Relaxed point defects in Sn5ZrZnO13 (C2/m)

Each is one defect in a periodic cell, named by the atoms that it adds and removes. Nearby atoms may have rearranged, and its site needn't be the most stable one. Unless it was free, the lattice is the bulk crystal's, which may come from another functional.

Zr in place of one O atom (O103Sn40Zn8Zr9, charge +6), relaxed in r2SCAN:
160
Lattice="-0.4935 -6.4234 6.7623 0.4935 -6.4234 -6.7623 22.7428 -1.6059 0.0767" pbc="T T T"
Sn 14.7 -8.05 -5.386
O 16.694 -8.016 -5.402
Sn 18.057 -6.419 -5.287
O 19.308 -8.014 -5.149
Sn 21.401 -8.027 -5.091
O 12.529 -7.815 -5.085
Sn 1.985 -8.031 -4.962
O 0.717 -6.427 -5.049
O 3.347 -6.423 -4.871
Sn 5.346 -6.425 -4.736
Zr 8.324 -8.254 -4.6
O 7.52 -6.424 -4.566
O 14.482 -9.659 -4.176
O 14.55 -6.421 -4.008
O 21.272 -9.642 -3.79
O 21.322 -6.421 -3.778
O 5.514 -8.069 -3.451
Zr 12.35 -6.42 -3.412
O 5.518 -4.782 -3.45
O 17.885 -9.674 -3.252
O 17.65 -6.419 -3.204
O 1.926 -8.038 -2.891
O 1.913 -4.814 -2.889
O 8.679 -8.081 -2.551
O 8.678 -4.77 -2.551
O 12.964 -11.263 -2.324
O 13.196 -7.846 -2.212
O 13.194 -4.995 -2.211
Zn 11.077 -11.162 -2.055
Zr 14.363 -9.693 -2.109
Zr 14.362 -3.15 -2.11
O 15.664 -11.271 -2.01
O 15.84 -8.267 -2.015
O 15.841 -4.574 -2.015
Sn 17.829 -11.258 -1.915
Sn 17.923 -8.09 -1.929
O 10.814 -6.421 -1.882
Zr 15.122 -6.421 -1.884
Sn 17.925 -4.75 -1.927
O 19.864 -11.248 -1.81
O 19.903 -7.997 -1.797
O 19.904 -4.844 -1.793
Sn 21.201 -9.65 -1.712
Sn 21.269 -6.421 -1.708
Sn 21.203 -3.191 -1.711
O 22.49 -11.248 -1.62
Sn 1.808 -9.637 -1.574
O 22.506 -8.052 -1.628
Sn 1.827 -6.428 -1.581
O 3.923 -6.423 -1.563
O 22.506 -4.79 -1.627
Sn 1.823 -3.207 -1.574
Sn 5.182 -11.24 -1.354
O 3.918 -9.639 -1.433
Sn 5.18 -8.029 -1.372
Sn 8.561 -6.427 -1.352
Sn 5.186 -4.823 -1.372
O 3.924 -3.214 -1.433
O 6.563 -9.635 -1.254
O 6.538 -6.428 -1.28
O 6.564 -3.215 -1.255
Sn 8.581 -9.608 -1.122
Sn 8.582 -3.245 -1.122
Zn 11.607 -7.992 -0.934
Zn 11.603 -4.857 -0.926
O 10.655 -9.682 -0.838
O 10.655 -3.164 -0.833
O 17.339 -6.42 -0.698
O 17.645 -12.843 -0.598
O 17.722 -9.667 -0.6
O 17.722 -3.172 -0.599
O 1.743 -11.239 -0.254
O 1.762 -8.029 -0.266
O 1.744 -4.821 -0.27
O 1.748 -1.606 -0.256
O 13.889 -12.847 0.048
O 14.044 -9.718 -0.035
O 14.287 -6.421 -0.038
O 14.043 -3.127 -0.035
O 8.738 -7.909 0.089
O 8.737 -4.943 0.09
O 8.499 -11.268 0.201
O 8.497 -1.587 0.201
Zn 11.826 -12.851 0.283
O 21.001 -6.423 0.343
O 20.966 -12.845 0.362
O 20.954 -9.635 0.351
O 20.962 -3.206 0.354
O 4.993 -7.998 0.685
O 4.997 -4.852 0.685
O 5.265 -11.222 0.758
O 5.265 -1.628 0.758
O 12.086 -8.045 0.984
O 12.085 -4.801 0.988
Zn 11.102 -9.792 1.168
Sn 14.163 -8.066 1.243
Sn 14.162 -4.778 1.243
Zn 11.101 -3.056 1.179
Sn 14.208 -11.219 1.375
O 16.201 -11.247 1.359
O 16.173 -8.052 1.376
Sn 17.505 -6.42 1.449
O 16.172 -4.79 1.375
Sn 17.586 -9.627 1.457
O 18.807 -7.987 1.461
O 18.807 -4.853 1.46
Sn 17.583 -3.215 1.457
O 18.818 -11.251 1.612
O 12.037 -11.456 1.672
Sn 20.918 -11.236 1.672
O 0.227 -9.618 1.714
Sn 20.906 -8.022 1.659
O 0.219 -6.428 1.715
Sn 20.907 -4.824 1.659
O 0.221 -3.222 1.715
Sn 1.488 -11.242 1.802
Sn 1.523 -8.015 1.802
Sn 1.512 -4.832 1.801
O 2.813 -9.656 1.888
O 2.846 -6.42 1.891
O 2.812 -3.197 1.878
Sn 4.793 -9.576 2.004
Sn 4.898 -6.425 2.023
Zn 11.662 -6.424 2.022
Sn 4.791 -3.274 2.003
O 6.875 -9.331 2.119
O 6.875 -3.518 2.122
Zr 7.831 -11.017 2.161
O 9.505 -9.732 2.245
Zr 8.416 -7.966 2.17
O 7.047 -6.426 2.172
Zr 8.415 -4.886 2.173
O 9.501 -3.12 2.249
O 9.816 -6.426 2.503
O 13.766 -6.423 2.515
O 13.987 -9.61 2.586
O 20.772 -9.623 2.974
O 20.785 -6.423 2.968
O 4.804 -8.01 3.348
O 4.805 -4.839 3.348
O 17.394 -9.589 3.512
O 17.285 -6.419 3.513
O 1.456 -8.023 3.885
O 1.448 -4.821 3.884
O 8.475 -8.066 4.335
O 8.475 -4.788 4.336
O 12.469 -8.003 4.438
Zr 13.867 -6.423 4.639
Zn 10.581 -8.117 4.699
O 15.171 -7.995 4.753
Sn 17.335 -8.005 4.847
O 19.37 -8.017 4.957
Sn 20.696 -6.422 5.05
O 22.001 -8.019 5.143
Sn 1.323 -6.421 5.196
Sn 4.69 -8.032 5.409
O 3.424 -6.424 5.447
O 6.058 -6.424 5.4
Sn 8.046 -6.428 5.642
O 10.136 -6.429 5.655

Zr in place of one O atom (O103Sn40Zn8Zr9, charge +3, atomic moments summing to 0.8 μB), loosely relaxed in r2SCAN:
160
Lattice="-0.4935 -6.4234 6.7623 0.4935 -6.4234 -6.7623 22.7428 -1.6059 0.0767" pbc="T T T"
O 12.678 -8.031 -5.915
Sn 14.707 -8.035 -5.662
Zn 11.707 -6.424 -5.532
O 16.745 -8.057 -5.42
O 19.324 -7.997 -5.275
Sn 17.97 -6.422 -5.348
Sn 21.275 -8.111 -4.959
Sn 2.095 -8.057 -4.873
O 0.613 -6.652 -4.943
Sn 5.554 -6.496 -4.885
O 3.424 -6.418 -4.71
O 7.508 -6.425 -4.598
Zr 8.871 -8.049 -4.455
O 14.547 -9.639 -4.362
O 10.17 -6.433 -4.411
O 14.563 -6.425 -4.365
O 21.258 -9.697 -3.68
O 21.376 -6.422 -3.732
O 5.347 -8.001 -3.466
Zr 3.305 -4.818 -3.453
O 5.36 -4.818 -3.466
O 18.001 -9.645 -3.276
O 17.964 -6.422 -3.287
O 1.917 -7.963 -2.817
O 8.665 -8.034 -2.389
O 8.641 -4.821 -2.388
O 13.107 -11.246 -2.308
Zr 14.427 -9.638 -2.288
O 13.103 -8.027 -2.317
Zr 14.432 -6.424 -2.292
O 13.113 -4.818 -2.331
O 15.791 -11.233 -2.198
O 15.784 -8.033 -2.197
O 15.785 -4.812 -2.197
Sn 17.809 -11.246 -1.962
Sn 17.792 -8.03 -1.973
Sn 17.793 -4.813 -1.973
O 19.855 -8.035 -1.793
O 19.855 -4.809 -1.793
O 19.888 -11.295 -1.662
O 3.879 -6.245 -1.676
O 3.878 -3.391 -1.676
Sn 21.111 -9.656 -1.621
Sn 1.829 -9.595 -1.604
Sn 21.091 -6.422 -1.645
Sn 21.112 -3.188 -1.62
O 22.515 -11.225 -1.522
O 3.872 -9.619 -1.471
O 22.416 -8.035 -1.547
O 22.416 -4.81 -1.547
Sn 5.191 -11.241 -1.375
Sn 5.167 -8.012 -1.431
Sn 1.68 -6.409 -1.393
Sn 1.68 -3.227 -1.392
O 6.512 -6.468 -1.271
O 6.512 -3.168 -1.272
Zn 11.573 -11.24 -1.207
O 6.458 -9.616 -1.241
Zn 11.588 -8.038 -1.188
Sn 5.394 -4.818 -1.211
Zn 11.625 -4.823 -1.178
Sn 8.533 -9.638 -1.076
Sn 8.59 -6.435 -1.078
Sn 8.591 -3.207 -1.078
O 10.556 -9.638 -0.833
O 10.588 -6.416 -0.824
O 10.591 -3.224 -0.827
O 17.739 -6.422 -0.655
O 17.682 -12.844 -0.639
O 17.74 -9.636 -0.648
O 17.741 -3.207 -0.648
O 1.784 -11.241 -0.326
O 14.36 -12.847 -0.19
O 14.342 -9.631 -0.196
O 1.787 -8.045 -0.179
O 14.344 -6.422 -0.199
O 14.341 -3.217 -0.197
O 1.788 -1.591 -0.179
O 1.71 -4.819 -0.084
O 8.4 -11.244 0.22
O 8.425 -8.031 0.22
O 8.333 -4.82 0.196
O 8.426 -1.61 0.22
O 20.982 -9.627 0.43
O 21.061 -6.423 0.411
O 20.982 -3.217 0.431
O 21.388 -12.845 0.52
O 4.934 -7.951 0.629
O 4.934 -1.687 0.63
O 4.982 -11.242 0.682
O 4.975 -4.819 0.747
O 12.186 -11.245 0.841
O 12.193 -8.028 0.85
O 12.201 -4.822 0.858
Sn 14.213 -11.236 1.101
Sn 14.231 -8.025 1.101
Sn 14.236 -4.821 1.105
Zn 11.224 -9.634 1.235
Sn 0.644 -11.24 1.267
O 16.251 -11.211 1.344
O 16.274 -8.015 1.329
Zn 11.231 -6.423 1.261
O 16.276 -4.828 1.331
Zn 11.23 -3.219 1.258
Sn 17.555 -9.613 1.414
Sn 17.583 -6.423 1.416
Sn 17.557 -3.231 1.414
O 18.83 -11.27 1.486
O 18.889 -8.023 1.513
O 18.889 -4.823 1.514
Sn 20.925 -8.014 1.718
Sn 20.926 -4.831 1.717
Sn 20.78 -11.157 1.803
O 0.119 -9.406 1.822
O 0.256 -6.44 1.797
O 0.257 -3.195 1.797
Sn 5.061 -9.565 1.878
Sn 1.601 -8.002 1.89
Sn 1.533 -4.818 1.922
O 2.878 -6.416 1.994
O 2.879 -3.22 1.994
O 2.93 -9.641 2.052
Sn 4.938 -6.418 2.062
Sn 4.938 -3.22 2.063
O 7.015 -9.637 2.165
O 6.958 -6.445 2.191
O 6.958 -3.194 2.192
Zr 8.402 -11.243 2.309
O 9.679 -9.631 2.349
Zr 8.379 -8.015 2.307
O 9.647 -6.397 2.317
Zr 8.301 -4.82 2.303
O 9.647 -3.243 2.316
O 14.054 -9.629 2.398
O 14.066 -6.424 2.403
O 20.886 -6.422 3.036
O 20.764 -9.571 3.083
O 4.853 -8.06 3.296
O 4.831 -4.819 3.357
O 17.507 -9.621 3.487
O 17.505 -6.422 3.493
O 1.423 -8.097 3.946
O 1.39 -4.818 3.926
O 8.173 -8.031 4.373
O 8.122 -4.82 4.372
Zr 13.938 -9.63 4.472
O 12.615 -8.021 4.456
Zr 13.952 -6.422 4.478
O 15.3 -8.033 4.563
Sn 17.317 -8.02 4.801
O 19.395 -7.972 5.101
Sn 20.722 -6.422 5.075
O 22.021 -8.042 5.241
Sn 1.335 -6.464 5.158
Sn 4.672 -8.048 5.332
O 3.378 -6.44 5.292
O 5.964 -6.444 5.521
Zn 11.087 -8.021 5.566
Sn 8.038 -6.426 5.685
O 10.061 -6.42 5.926

Zr in place of one O atom (O103Sn40Zn8Zr9, charge +5, atomic moments summing to 0.6 μB), relaxed in r2SCAN:
160
Lattice="-0.4935 -6.4234 6.7623 0.4935 -6.4234 -6.7623 22.7428 -1.6059 0.0767" pbc="T T T"
Sn 14.695 -8.038 -5.544
O 16.7 -8.033 -5.439
O 12.602 -7.849 -5.275
Sn 18.049 -6.423 -5.335
O 19.32 -8.012 -5.196
Sn 21.426 -8.028 -5.102
O 0.74 -6.428 -5.035
Sn 2.041 -8.03 -4.947
O 3.368 -6.423 -4.852
Sn 5.404 -6.424 -4.7
Zr 8.793 -8.065 -4.457
O 7.554 -6.425 -4.512
O 10.382 -6.424 -4.388
O 14.479 -9.635 -4.275
O 14.517 -6.422 -4.109
O 21.265 -9.642 -3.801
O 21.313 -6.424 -3.789
Zr 12.315 -6.422 -3.643
O 5.386 -8.034 -3.386
O 5.39 -4.815 -3.385
O 17.889 -9.669 -3.287
O 17.648 -6.423 -3.252
O 1.924 -8.037 -2.873
O 1.909 -4.815 -2.871
O 12.946 -11.258 -2.403
O 8.876 -11.174 -2.363
O 8.834 -7.988 -2.355
O 8.834 -4.863 -2.356
O 13.058 -7.841 -2.307
O 13.06 -5.005 -2.306
Zr 14.323 -9.69 -2.215
Zr 14.324 -3.157 -2.215
O 15.642 -11.248 -2.102
Zn 11.073 -11.101 -2.052
O 15.796 -8.247 -2.086
O 15.797 -4.6 -2.086
Sn 17.798 -11.257 -1.961
Sn 17.892 -8.084 -1.966
Zr 15.043 -6.423 -1.996
Sn 17.893 -4.763 -1.966
O 19.84 -11.252 -1.821
O 19.878 -8.001 -1.808
O 19.879 -4.846 -1.809
Sn 21.174 -9.653 -1.725
Sn 21.24 -6.423 -1.722
Sn 21.179 -3.194 -1.725
O 22.467 -11.249 -1.634
Sn 1.781 -9.64 -1.565
O 22.479 -8.054 -1.638
Sn 1.789 -6.429 -1.566
O 22.48 -4.794 -1.637
Sn 1.792 -3.206 -1.565
O 3.879 -9.649 -1.407
O 3.863 -6.423 -1.415
O 3.882 -3.204 -1.406
Sn 5.155 -11.237 -1.326
Sn 5.113 -8.041 -1.326
Sn 5.119 -4.811 -1.326
O 6.539 -9.622 -1.226
O 6.442 -6.427 -1.248
O 6.54 -3.227 -1.226
Sn 8.401 -6.425 -1.125
Sn 8.555 -9.601 -1.035
Zn 11.593 -7.885 -0.958
Zn 11.596 -4.96 -0.955
Sn 8.556 -3.249 -1.036
O 10.645 -9.612 -0.831
O 10.645 -3.236 -0.828
O 17.359 -6.424 -0.732
O 17.612 -12.847 -0.649
O 17.696 -9.665 -0.643
O 17.696 -3.183 -0.643
O 1.725 -11.243 -0.252
O 1.728 -8.035 -0.254
O 1.711 -4.816 -0.258
O 1.73 -1.603 -0.253
O 14.075 -12.845 -0.06
O 14.056 -9.668 -0.134
O 14.292 -6.421 -0.119
O 14.057 -3.175 -0.133
O 8.581 -11.271 0.233
O 8.605 -7.948 0.226
O 8.604 -4.902 0.225
O 8.582 -1.579 0.233
O 20.978 -12.848 0.348
O 20.969 -9.639 0.342
O 21.016 -6.424 0.335
O 20.971 -3.208 0.342
Zn 11.132 -12.843 0.531
O 5.123 -11.248 0.75
O 5.121 -1.602 0.749
O 5.097 -8.029 0.751
O 5.102 -4.821 0.751
O 12.103 -7.985 0.946
O 12.104 -4.855 0.948
Sn 14.201 -11.229 1.218
Zn 11.178 -9.717 1.168
Sn 14.178 -8.051 1.186
Sn 14.179 -4.792 1.188
Zn 11.178 -3.125 1.169
O 16.206 -11.237 1.321
O 16.189 -8.049 1.336
O 16.19 -4.798 1.337
Sn 17.586 -9.633 1.419
O 18.822 -7.998 1.435
Sn 17.521 -6.424 1.409
O 18.822 -4.85 1.433
Sn 17.587 -3.213 1.419
O 12.109 -11.416 1.487
O 18.826 -11.258 1.566
Sn 20.925 -8.026 1.649
Sn 20.926 -4.822 1.65
Sn 20.932 -11.243 1.66
O 0.246 -9.634 1.724
O 0.242 -6.428 1.722
O 0.242 -3.208 1.725
Sn 1.543 -11.243 1.816
Sn 1.545 -8.029 1.814
Sn 1.537 -4.818 1.813
O 2.869 -9.639 1.906
O 2.868 -6.421 1.905
O 2.868 -3.214 1.898
Zn 11.584 -6.419 2.02
Sn 4.898 -9.637 2.053
Sn 4.899 -6.424 2.065
Sn 4.897 -3.213 2.053
O 7.028 -9.632 2.217
O 7.027 -3.215 2.216
Zr 8.298 -11.207 2.305
Zr 8.326 -8.019 2.29
O 7.023 -6.426 2.264
Zr 8.322 -4.83 2.289
O 9.696 -9.618 2.393
O 9.696 -3.233 2.393
O 13.985 -9.632 2.487
O 9.745 -6.423 2.542
O 13.801 -6.422 2.459
O 20.774 -9.629 2.961
O 20.785 -6.424 2.956
O 4.89 -8.038 3.378
O 4.893 -4.81 3.377
O 17.395 -9.603 3.476
O 17.296 -6.424 3.474
O 1.432 -8.027 3.889
O 1.425 -4.819 3.888
O 8.386 -8.099 4.4
O 12.452 -8.012 4.361
Zr 13.841 -6.423 4.602
Zn 10.581 -8.166 4.72
O 15.149 -8.021 4.66
Sn 17.305 -8.014 4.802
O 19.348 -8.021 4.942
Sn 20.674 -6.426 5.037
O 21.98 -8.022 5.128
Sn 1.302 -6.422 5.197
Sn 4.662 -8.034 5.436
O 3.401 -6.424 5.355
O 6.024 -6.425 5.476
Sn 8.002 -6.425 5.643
O 10.093 -6.421 5.55

Zr in place of one Zn atom (O104Sn40Zn7Zr9, charge +2), relaxed in r2SCAN:
160
Lattice="-0.4935 -6.4234 6.7623 0.4935 -6.4234 -6.7623 22.7428 -1.6059 0.0767" pbc="T T T"
Sn 14.787 -8.074 -5.706
O 16.776 -8.001 -5.448
O 19.385 -8.044 -5.317
Zr 11.945 -6.423 -5.309
Sn 21.448 -8.032 -5.128
O 0.75 -6.421 -5.031
Sn 2.041 -8.029 -4.937
Sn 2.046 -4.817 -4.937
O 3.354 -6.424 -4.846
Sn 5.388 -6.422 -4.671
O 7.47 -6.423 -4.489
O 14.166 -6.422 -4.458
Zr 8.716 -8.066 -4.374
O 10.221 -6.423 -4.363
Zr 8.716 -4.78 -4.373
O 21.324 -9.636 -3.817
O 21.309 -6.423 -3.82
O 5.325 -8.027 -3.353
O 5.324 -4.818 -3.353
O 17.922 -9.638 -3.335
O 17.957 -6.424 -3.338
O 1.914 -8.029 -2.867
O 1.918 -4.817 -2.867
O 13.069 -8.024 -2.366
O 13.069 -4.818 -2.365
O 13.072 -11.237 -2.312
Zr 14.443 -9.632 -2.32
O 8.678 -8.023 -2.313
O 15.766 -8.003 -2.29
Zr 14.437 -6.422 -2.281
O 8.677 -4.82 -2.312
O 15.766 -4.841 -2.291
O 15.759 -11.247 -2.199
Sn 17.831 -11.242 -2.019
Sn 17.834 -8.028 -2.025
Sn 17.834 -4.819 -2.025
O 19.874 -11.238 -1.835
O 19.875 -8.032 -1.834
O 19.875 -4.814 -1.833
O 22.484 -11.242 -1.65
Sn 21.189 -9.634 -1.746
O 22.486 -8.027 -1.656
Sn 21.183 -6.423 -1.747
O 22.485 -4.818 -1.657
Sn 1.794 -9.635 -1.556
Sn 1.795 -6.423 -1.556
Sn 1.794 -3.212 -1.557
O 3.862 -9.634 -1.378
O 3.861 -6.425 -1.382
O 3.862 -3.214 -1.377
Sn 5.139 -11.243 -1.288
Zn 11.472 -11.202 -1.323
Sn 5.146 -8.029 -1.287
Sn 5.145 -4.819 -1.287
Sn 5.139 -1.605 -1.287
O 6.481 -9.645 -1.218
Zn 11.565 -8.01 -1.207
O 6.475 -6.424 -1.195
Zn 11.567 -4.827 -1.203
O 6.48 -3.203 -1.219
Sn 8.504 -9.632 -1.014
Sn 8.506 -6.421 -1.002
Sn 8.502 -3.211 -1.013
O 10.549 -9.616 -0.791
O 10.548 -6.419 -0.8
O 10.547 -3.222 -0.793
O 17.696 -12.847 -0.7
O 17.67 -9.633 -0.707
O 17.68 -6.424 -0.713
O 17.67 -3.214 -0.707
O 10.643 -12.843 -0.565
O 14.253 -12.846 -0.188
O 1.706 -11.24 -0.243
O 14.358 -9.61 -0.235
O 1.705 -8.029 -0.244
O 14.327 -6.423 -0.232
O 1.707 -4.817 -0.244
O 14.357 -3.235 -0.235
O 1.704 -1.606 -0.243
O 21.032 -12.846 0.324
O 8.434 -11.235 0.308
O 21.047 -9.633 0.324
O 8.437 -8.033 0.301
O 21.042 -6.423 0.323
O 8.436 -4.81 0.301
O 21.047 -3.213 0.324
O 8.431 -1.606 0.307
O 5.059 -11.236 0.786
O 5.051 -8.031 0.783
O 12.21 -8.008 0.835
O 5.05 -4.814 0.783
O 12.21 -4.834 0.836
O 5.059 -1.609 0.786
O 12.2 -11.107 0.883
O 12.2 -1.736 0.883
Sn 14.294 -11.194 1.057
Sn 14.246 -8.021 1.086
Sn 14.246 -4.825 1.085
Zn 11.108 -9.52 1.232
Zn 11.188 -6.42 1.246
Zn 11.107 -3.32 1.226
O 16.283 -11.266 1.313
O 16.276 -8.023 1.283
O 16.276 -4.821 1.283
Sn 17.65 -12.845 1.366
O 18.893 -11.224 1.445
Sn 17.607 -9.624 1.365
Sn 17.605 -6.422 1.363
Sn 17.606 -3.22 1.365
O 18.889 -8.024 1.45
O 18.889 -4.819 1.45
Sn 20.956 -11.238 1.635
Sn 20.952 -8.028 1.635
Sn 20.951 -4.818 1.635
O 0.258 -9.634 1.733
O 0.257 -6.423 1.733
O 0.257 -3.214 1.732
Sn 1.555 -8.026 1.826
Sn 1.554 -4.82 1.826
O 2.858 -9.636 1.918
O 2.866 -6.423 1.915
O 2.857 -3.209 1.919
Sn 4.889 -9.629 2.099
Sn 4.909 -6.423 2.095
Sn 4.888 -3.216 2.099
O 6.959 -9.608 2.32
O 6.975 -6.423 2.313
O 6.959 -3.238 2.32
O 9.639 -9.655 2.406
O 14.086 -9.63 2.375
Zr 8.314 -8.012 2.382
O 9.674 -6.423 2.392
O 14.058 -6.423 2.386
Zr 8.314 -4.834 2.382
O 9.638 -3.191 2.403
O 14.086 -3.216 2.375
O 20.829 -9.633 2.945
O 20.826 -6.423 2.946
O 17.429 -9.633 3.427
O 4.808 -8.025 3.411
O 17.431 -6.424 3.431
O 4.808 -4.82 3.411
O 1.423 -8.028 3.897
O 1.425 -4.818 3.897
Zr 13.949 -9.635 4.442
O 12.577 -8.029 4.449
O 8.315 -7.991 4.486
Zr 13.94 -6.422 4.452
O 8.313 -4.851 4.485
O 15.265 -8.02 4.563
Sn 17.337 -8.029 4.743
O 19.38 -8.031 4.927
Sn 20.694 -9.634 5.016
Sn 20.689 -6.423 5.016
O 21.991 -8.027 5.113
Sn 1.299 -6.423 5.207
Zn 10.971 -8.06 5.429
O 3.365 -6.424 5.397
O 5.986 -6.424 5.551
Sn 8.01 -6.42 5.797

Sn in place of one O atom (O103Sn41Zn8Zr8, charge +2), loosely relaxed in r2SCAN:
160
Lattice="-0.4935 -6.4234 6.7623 0.4935 -6.4234 -6.7623 22.7428 -1.6059 0.0767" pbc="T T T"
Zn 11.577 -6.425 -5.672
Sn 14.661 -8.03 -5.531
O 16.712 -8.025 -5.357
Sn 18.056 -6.423 -5.296
O 19.345 -8.024 -5.227
Sn 21.407 -8.017 -5.096
O 0.725 -6.394 -5.054
Sn 1.978 -8.019 -4.974
O 3.316 -6.432 -4.896
Sn 5.319 -6.369 -4.772
Zr 8.308 -7.989 -4.735
O 7.365 -6.235 -4.664
O 9.978 -6.533 -4.59
O 14.444 -9.617 -4.232
O 14.434 -6.44 -4.232
O 21.332 -9.626 -3.784
O 21.322 -6.411 -3.782
O 5.434 -8.008 -3.47
O 5.291 -4.781 -3.448
O 17.935 -9.632 -3.231
Sn 11.127 -8.176 -3.181
O 17.927 -6.416 -3.231
O 1.89 -8.016 -2.905
O 1.92 -4.802 -2.898
O 8.712 -7.998 -2.602
O 8.719 -4.817 -2.498
O 13.106 -11.25 -2.226
O 15.791 -11.247 -2.107
Zr 14.467 -9.633 -2.13
O 15.798 -8.032 -2.122
Zr 14.462 -6.43 -2.129
O 13.061 -4.849 -2.131
O 15.762 -4.789 -2.131
Zr 14.393 -3.232 -2.139
Sn 17.85 -11.237 -1.918
O 13.155 -8.034 -1.889
Sn 17.848 -8.025 -1.922
Sn 17.829 -4.81 -1.922
O 19.889 -11.233 -1.786
O 19.888 -8.022 -1.786
O 19.878 -4.812 -1.778
Sn 21.197 -9.626 -1.711
Sn 21.191 -6.413 -1.711
Sn 21.185 -3.204 -1.71
O 22.495 -11.235 -1.628
Sn 1.809 -9.622 -1.591
O 22.496 -8.017 -1.627
Sn 1.811 -6.411 -1.589
O 22.494 -4.807 -1.629
Sn 1.811 -3.199 -1.583
O 3.887 -9.603 -1.514
O 3.893 -6.416 -1.504
Sn 5.152 -11.222 -1.388
Sn 5.186 -8.007 -1.392
Sn 5.172 -4.806 -1.385
O 3.886 -3.183 -1.414
O 6.507 -9.615 -1.309
O 10.62 -9.406 -1.295
O 6.537 -6.411 -1.307
O 6.506 -3.211 -1.332
Sn 8.542 -9.606 -1.213
Sn 8.598 -6.399 -1.188
Sn 8.545 -3.213 -1.211
Zn 11.575 -11.083 -1.073
Zn 11.43 -5.148 -1.072
O 10.588 -3.315 -0.945
O 17.668 -12.847 -0.607
O 17.686 -9.631 -0.6
Zn 11.326 -7.615 -0.575
O 17.669 -6.417 -0.603
O 17.679 -3.208 -0.604
O 1.738 -11.226 -0.274
O 1.741 -8.017 -0.279
O 1.737 -4.809 -0.273
O 1.71 -1.595 -0.268
O 14.302 -12.86 -0.081
O 14.296 -3.193 -0.083
O 14.361 -9.666 -0.039
O 14.384 -6.404 -0.039
O 8.555 -11.182 0.109
O 8.579 -8.016 0.103
O 8.493 -4.807 0.129
O 8.393 -1.598 0.087
O 21.016 -12.836 0.356
O 21.017 -9.627 0.355
O 21.014 -6.417 0.357
O 21.024 -3.203 0.36
O 4.978 -11.199 0.669
O 5.037 -8.015 0.674
O 5 -4.824 0.676
O 5.216 -1.592 0.723
O 12.132 -1.619 0.828
O 12.125 -11.217 0.907
O 12.132 -4.887 0.938
Zn 11.101 -3.262 1.03
O 12.131 -7.985 1.121
Sn 14.196 -11.276 1.225
Sn 14.222 -8.031 1.196
Sn 14.195 -4.784 1.213
O 16.226 -11.239 1.44
O 16.225 -4.81 1.435
O 18.86 -11.245 1.524
Sn 17.582 -9.637 1.468
O 16.23 -8.034 1.464
O 18.857 -8.021 1.526
Sn 17.57 -6.415 1.467
O 18.851 -4.807 1.532
Sn 17.559 -3.202 1.467
Sn 20.929 -11.231 1.666
O 0.249 -9.615 1.708
Sn 20.929 -8.022 1.666
O 0.249 -6.421 1.71
Sn 20.913 -4.813 1.666
O 0.232 -3.221 1.711
Sn 1.541 -11.215 1.791
Sn 1.561 -8.017 1.794
Sn 1.542 -4.819 1.792
O 2.867 -9.618 1.882
O 2.868 -6.413 1.878
O 2.829 -3.179 1.869
Zn 11.599 -9.669 1.964
Sn 4.93 -9.609 1.995
Sn 4.927 -6.422 1.993
Sn 4.838 -3.231 1.997
O 7.019 -9.595 2.118
O 7.017 -6.441 2.118
O 6.89 -3.343 2.136
Zr 8.357 -11.19 2.188
Zr 8.394 -8.016 2.217
Zn 11.652 -6.351 2.168
Zr 8.332 -4.848 2.206
O 9.535 -3.099 2.193
O 9.73 -9.627 2.343
O 9.736 -6.395 2.36
O 13.768 -9.66 2.497
O 13.83 -6.401 2.51
O 20.824 -9.627 2.979
O 20.825 -6.418 2.98
O 4.859 -8.013 3.317
O 4.803 -4.827 3.314
O 17.446 -9.634 3.528
O 17.426 -6.42 3.53
O 1.423 -8.018 3.869
O 1.426 -4.811 3.865
O 8.254 -8.013 4.291
O 8.205 -4.786 4.272
O 12.587 -8.005 4.447
O 15.266 -8.06 4.613
Zr 13.992 -6.423 4.63
Sn 17.333 -8.031 4.838
O 19.382 -8.022 4.982
O 21.998 -8.021 5.132
Sn 20.696 -6.419 5.052
Sn 1.312 -6.415 5.179
O 3.387 -6.427 5.344
Sn 4.695 -8.013 5.381
O 6.013 -6.385 5.449
Zn 11.027 -8.052 5.514
Sn 8.057 -6.388 5.561
O 10.092 -6.377 5.838
